Relaxed point defects in ZnS (R3m)

Each is one defect in a periodic cell, named by the atoms that it adds and removes. Nearby atoms may have rearranged, and its site needn't be the most stable one. Unless it was free, the lattice is the bulk crystal's, which may come from another functional.

Ag in place of one Zn atom (AgS35Zn34, charge -1), loosely relaxed in r2SCAN:
70
Lattice="-7.6141 -6.594 0 1.9035 -9.8911 0 0 -2.198 15.6014" pbc="T T T"
Ag -5.703 -16.471 0.017
S -3.813 -13.187 2.338
S -5.715 -9.889 2.338
S -1.907 -9.893 2.338
S -3.811 -6.604 2.339
S 0.002 -6.588 2.342
S -1.918 -3.297 2.339
S -5.716 -16.487 2.518
Zn -5.711 -14.294 3.141
Zn -3.808 -10.99 3.104
Zn -0.001 -10.993 3.14
Zn -5.718 -7.696 3.142
Zn -1.9 -7.694 3.103
Zn -3.815 -4.406 3.103
Zn -0.006 -4.392 3.104
S -5.709 -14.275 5.49
S -3.804 -10.987 5.454
S -0.014 -11.002 5.49
S -5.696 -7.707 5.491
S -1.899 -7.693 5.452
S -3.804 -4.405 5.454
S -0.003 -4.393 5.455
Zn -5.713 -16.487 6.227
Zn -3.799 -13.182 6.227
Zn -5.712 -9.901 6.246
Zn -1.908 -9.885 6.24
Zn -3.803 -6.599 6.241
Zn -0.006 -6.585 6.236
Zn -1.909 -3.303 6.251
S -5.713 -16.483 8.572
S -3.807 -13.185 8.557
S -5.71 -9.901 8.58
S -1.901 -9.881 8.574
S -3.805 -6.601 8.576
S -0.014 -6.588 8.572
S -1.907 -3.302 8.584
Zn -5.716 -14.28 9.345
Zn -1.913 -14.296 9.354
Zn -3.791 -10.995 9.356
Zn 0.002 -10.992 9.368
Zn -5.711 -7.697 9.362
Zn -1.902 -7.692 9.386
Zn 0 -4.4 9.382
S -5.714 -14.258 11.665
S -1.926 -14.308 11.669
S -3.774 -10.998 11.673
S 0.012 -10.995 11.692
S -5.714 -7.7 11.686
S -1.903 -7.69 11.712
S -0.003 -4.39 11.699
Zn -5.706 -16.454 12.477
Zn -3.81 -13.189 12.492
Zn -0.029 -13.201 12.486
Zn -5.687 -9.907 12.478
Zn -1.886 -9.895 12.497
Zn -3.824 -6.599 12.496
Zn 0.001 -6.579 12.499
S -5.702 -16.332 14.753
S -0.13 -13.258 14.76
S -3.809 -13.186 14.814
S -5.588 -9.976 14.752
S -1.856 -9.88 14.82
S -3.827 -6.636 14.821
S -0.027 -6.558 14.822
Zn -3.807 -15.377 15.584
Zn -5.712 -12.092 15.585
Zn -1.909 -12.088 15.582
Zn -3.8 -8.835 15.585
Zn 0.032 -8.754 15.589
Zn -1.952 -5.486 15.586

Ag in place of one Zn atom (AgS35Zn34, charge +1, atomic moments summing to 1.5 μB), loosely relaxed in r2SCAN:
70
Lattice="-7.6141 -6.594 0 1.9035 -9.8911 0 0 -2.198 15.6014" pbc="T T T"
Zn -3.792 -13.191 0.012
Zn -5.707 -9.904 0.022
Zn -1.956 -9.878 0.006
Zn -3.754 -6.596 0.02
Zn -0.013 -6.547 0.005
Zn -1.928 -3.302 0.013
S -3.809 -13.191 2.339
S -5.711 -9.892 2.346
S -1.906 -9.891 2.334
S -3.805 -6.594 2.344
S -0.003 -6.589 2.334
S -1.91 -3.296 2.339
S -5.702 -16.498 2.449
Zn -5.716 -14.269 3.136
Zn -3.803 -10.992 3.125
Zn -0.021 -11 3.147
Zn -1.902 -7.693 3.122
Zn -3.812 -4.398 3.128
Zn -0.004 -4.393 3.127
Zn -5.689 -7.707 3.156
S -5.709 -14.289 5.463
S -3.803 -10.998 5.454
S 0 -10.993 5.475
S -5.702 -7.703 5.48
S -1.898 -7.699 5.453
S -3.803 -4.404 5.458
S 0.002 -4.4 5.457
Zn -5.706 -16.486 6.245
Zn -3.798 -13.191 6.238
Zn -5.707 -9.907 6.245
Zn -1.91 -9.89 6.242
Zn -3.798 -6.599 6.243
Zn -0.006 -6.592 6.238
Zn -1.903 -3.304 6.246
S -5.713 -16.488 8.577
S -3.81 -13.193 8.571
S -5.71 -9.896 8.578
S -1.902 -9.891 8.576
S -3.809 -6.601 8.575
S -0.006 -6.592 8.573
S -1.905 -3.301 8.577
Zn -5.717 -14.29 9.346
Zn -1.906 -14.295 9.345
Zn -3.8 -10.998 9.35
Zn 0.001 -10.998 9.354
Zn -5.709 -7.699 9.355
Zn -1.902 -7.696 9.359
Zn 0.003 -4.4 9.362
S -5.717 -14.268 11.685
S -1.919 -14.295 11.683
S -3.791 -10.992 11.688
S 0.003 -10.992 11.696
S -5.713 -7.694 11.7
S -1.903 -7.691 11.698
S 0.002 -4.388 11.703
Zn -5.715 -16.466 12.446
Zn -3.813 -13.184 12.467
Zn -0.019 -13.192 12.455
Zn -5.698 -9.894 12.47
Zn -1.896 -9.886 12.475
Zn -3.811 -6.594 12.47
Zn -0.009 -6.582 12.477
S -5.727 -16.356 14.772
S -3.833 -13.206 14.803
S -0.143 -13.232 14.776
S -5.574 -9.947 14.793
S -1.872 -9.888 14.809
S -3.817 -6.604 14.81
S -0.01 -6.554 14.815
Ag -0.004 -2.198 15.564

Ag in place of one Zn atom (AgS35Zn34, charge +3), loosely relaxed in r2SCAN:
70
Lattice="-7.6141 -6.594 0 1.9035 -9.8911 0 0 -2.198 15.6014" pbc="T T T"
Zn -5.684 -9.808 0.045
Zn -3.798 -6.508 0.048
Zn -1.828 -9.706 0.092
Zn -2.028 -3.189 0.06
Zn -0.011 -0.428 0.163
S -3.826 -13.165 2.299
S 0.006 -6.565 2.299
S -5.715 -16.462 2.372
S -1.892 -9.854 2.383
S -5.72 -9.847 2.355
S -3.816 -6.568 2.35
S -1.929 -3.255 2.365
Zn -5.72 -14.236 3.115
Zn -3.816 -10.966 3.102
Zn -1.901 -7.653 3.114
Zn -3.831 -4.375 3.112
Zn -0.011 -4.369 3.107
Zn -0.017 -10.97 3.172
Zn -5.693 -7.673 3.165
S -3.802 -10.994 5.43
S -1.888 -7.686 5.437
S -3.811 -4.402 5.435
S 0.001 -4.398 5.436
S -5.698 -14.302 5.468
S -0.008 -11.001 5.486
S -5.694 -7.7 5.481
Zn -5.707 -16.53 6.223
Zn -3.774 -13.172 6.209
Zn -5.701 -9.917 6.212
Zn -1.914 -9.878 6.213
Zn -3.779 -6.593 6.214
Zn -0.004 -6.582 6.205
Zn -1.902 -3.322 6.223
S -5.717 -9.944 8.543
S -1.962 -9.897 8.541
S -3.764 -6.607 8.538
S -5.72 -16.584 8.6
S -3.776 -13.212 8.572
S -0.019 -6.608 8.568
S -1.905 -3.356 8.554
Zn -5.707 -14.34 8.792
Zn -0.109 -11.05 9.282
Zn -5.621 -7.751 9.273
Zn -1.89 -14.338 9.355
Zn -3.833 -11.014 9.366
Zn -1.905 -7.732 9.371
Zn 0.009 -4.407 9.36
S -0.324 -11.171 11.594
S -5.382 -7.86 11.576
S -1.933 -14.365 11.692
S -3.873 -11.128 11.699
S -1.806 -7.747 11.704
S 0.016 -4.486 11.699
Ag -5.71 -17.11 11.939
Zn 0 -13.293 12.462
Zn -5.715 -9.974 12.486
Zn -2.032 -9.915 12.515
Zn -3.67 -6.631 12.52
S -5.692 -14.644 12.6
Zn -3.714 -13.234 12.646
Zn -0.032 -6.611 12.649
S -5.716 -15.828 14.387
S -0.046 -13.101 14.79
S -5.684 -9.815 14.803
S -1.894 -9.768 14.819
S -3.849 -6.534 14.817
S -3.714 -13 14.923
S -0.072 -6.376 14.927
Zn -3.756 -15.198 15.597
Zn -0.059 -8.571 15.594

Ag in place of one Zn atom (AgS35Zn34, atomic moments summing to 0.8 μB), relaxed in r2SCAN:
70
Lattice="-7.6141 -6.594 0 1.9035 -9.8911 0 0 -2.198 15.6014" pbc="T T T"
S -5.701 -16.595 2.261
S -3.683 -13.157 2.272
S -5.708 -9.918 2.327
S -1.913 -9.879 2.329
S -3.85 -6.589 2.326
S -0.138 -6.542 2.276
S -1.878 -3.262 2.323
Ag -5.71 -14.297 3.13
Zn -3.799 -11.002 3.123
Zn -0.013 -10.963 3.128
Zn -5.717 -7.722 3.12
Zn -1.95 -7.672 3.121
Zn -3.767 -4.394 3.114
Zn -0.009 -4.402 3.124
S -3.806 -4.397 5.449
S -3.798 -11.002 5.455
S 0.011 -10.987 5.457
S -5.716 -7.699 5.454
S -1.903 -7.689 5.454
S -0.002 -4.408 5.457
S -5.709 -14.285 5.615
Zn -5.709 -9.9 6.229
Zn -1.898 -9.888 6.229
Zn -3.812 -6.596 6.23
Zn -1.904 -3.299 6.233
Zn -5.704 -16.486 6.284
Zn -3.799 -13.195 6.281
Zn -0.001 -6.597 6.283
S -5.716 -16.499 8.611
S -3.799 -13.186 8.609
S -5.708 -9.892 8.566
S -1.903 -9.891 8.565
S -3.818 -6.597 8.569
S -0.02 -6.582 8.613
S -1.909 -3.295 8.569
Zn -5.719 -14.288 9.352
Zn -1.898 -14.296 9.363
Zn -3.801 -10.986 9.354
Zn -0.009 -11 9.367
Zn -5.708 -7.701 9.365
Zn -1.916 -7.699 9.359
Zn 0 -4.383 9.359
S -5.71 -14.29 11.694
S -1.901 -14.293 11.695
S -3.806 -10.991 11.686
S -0.002 -10.993 11.702
S -5.706 -7.695 11.701
S -1.899 -7.696 11.694
S 0.003 -4.392 11.694
Zn -5.713 -16.485 12.476
Zn -3.811 -13.187 12.459
Zn -0.003 -13.189 12.467
Zn -5.704 -9.893 12.466
Zn -1.911 -9.892 12.468
Zn -3.801 -6.597 12.468
Zn 0.002 -6.588 12.468
S -5.711 -16.482 14.811
S -3.805 -13.185 14.794
S -0.009 -13.189 14.797
S -5.701 -9.903 14.795
S -1.914 -9.901 14.794
S -3.793 -6.607 14.797
S 0.001 -6.59 14.798
Zn 0.003 -2.209 15.549
Zn -3.79 -15.381 15.564
Zn -5.712 -12.095 15.588
Zn -1.908 -12.09 15.589
Zn -3.81 -8.797 15.591
Zn -0.027 -8.783 15.58
Zn -1.902 -5.494 15.584

Ag in place of one Zn atom (AgS35Zn34, charge +2, atomic moments summing to 0.8 μB), loosely relaxed in r2SCAN:
70
Lattice="-7.6141 -6.594 0 1.9035 -9.8911 0 0 -2.198 15.6014" pbc="T T T"
Zn -3.759 -12.991 0.014
Zn -3.797 -6.502 0.049
Zn -0.057 -6.367 0.003
Zn -5.681 -9.799 0.051
Zn -1.828 -9.696 0.098
Zn -2.027 -3.176 0.063
Zn -0.007 -0.412 0.164
S -3.823 -13.164 2.312
S -3.811 -6.567 2.35
S 0.009 -6.563 2.304
S -5.708 -16.459 2.372
S -1.89 -9.851 2.386
S -5.717 -9.844 2.357
S -1.926 -3.252 2.367
Zn -5.715 -14.235 3.12
Zn -3.811 -10.964 3.106
Zn -1.897 -7.652 3.119
Zn -3.822 -4.376 3.116
Zn -0.006 -4.367 3.11
Zn -0.011 -10.967 3.174
Zn -5.685 -7.671 3.168
S -3.804 -10.997 5.433
S -1.896 -7.689 5.44
S -3.809 -4.404 5.439
S -0.001 -4.393 5.438
S -5.704 -14.298 5.472
S -0.013 -10.999 5.488
S -5.698 -7.701 5.484
Zn -5.715 -16.526 6.211
Zn -3.778 -13.173 6.198
Zn -5.706 -9.914 6.207
Zn -1.926 -9.877 6.21
Zn -3.789 -6.591 6.21
Zn -0.021 -6.575 6.194
Zn -1.91 -3.319 6.219
S -5.718 -9.947 8.544
S -1.961 -9.903 8.544
S -3.762 -6.609 8.539
S -5.716 -16.592 8.592
S -3.775 -13.213 8.566
S -0.017 -6.612 8.563
S -1.903 -3.358 8.555
Zn -5.704 -14.35 8.747
Zn -1.888 -14.34 9.347
Zn -0.106 -11.057 9.271
Zn -5.611 -7.757 9.266
Zn -3.833 -11.019 9.358
Zn -1.9 -7.738 9.361
Zn 0.012 -4.415 9.352
S -0.33 -11.168 11.588
S -5.379 -7.864 11.577
S -1.931 -14.365 11.691
S -3.881 -11.14 11.698
S -1.811 -7.753 11.702
S 0.015 -4.496 11.7
Ag -5.711 -17.111 11.905
Zn -0.002 -13.291 12.46
Zn -5.72 -9.975 12.482
Zn -2.043 -9.92 12.516
Zn -3.676 -6.627 12.522
S -5.692 -14.677 12.628
Zn -3.712 -13.244 12.652
Zn -0.04 -6.626 12.653
S -5.714 -15.838 14.422
S -0.04 -13.086 14.789
S -5.684 -9.807 14.802
S -1.89 -9.76 14.821
S -3.848 -6.524 14.825
S -3.712 -12.994 14.928
S -0.068 -6.37 14.93
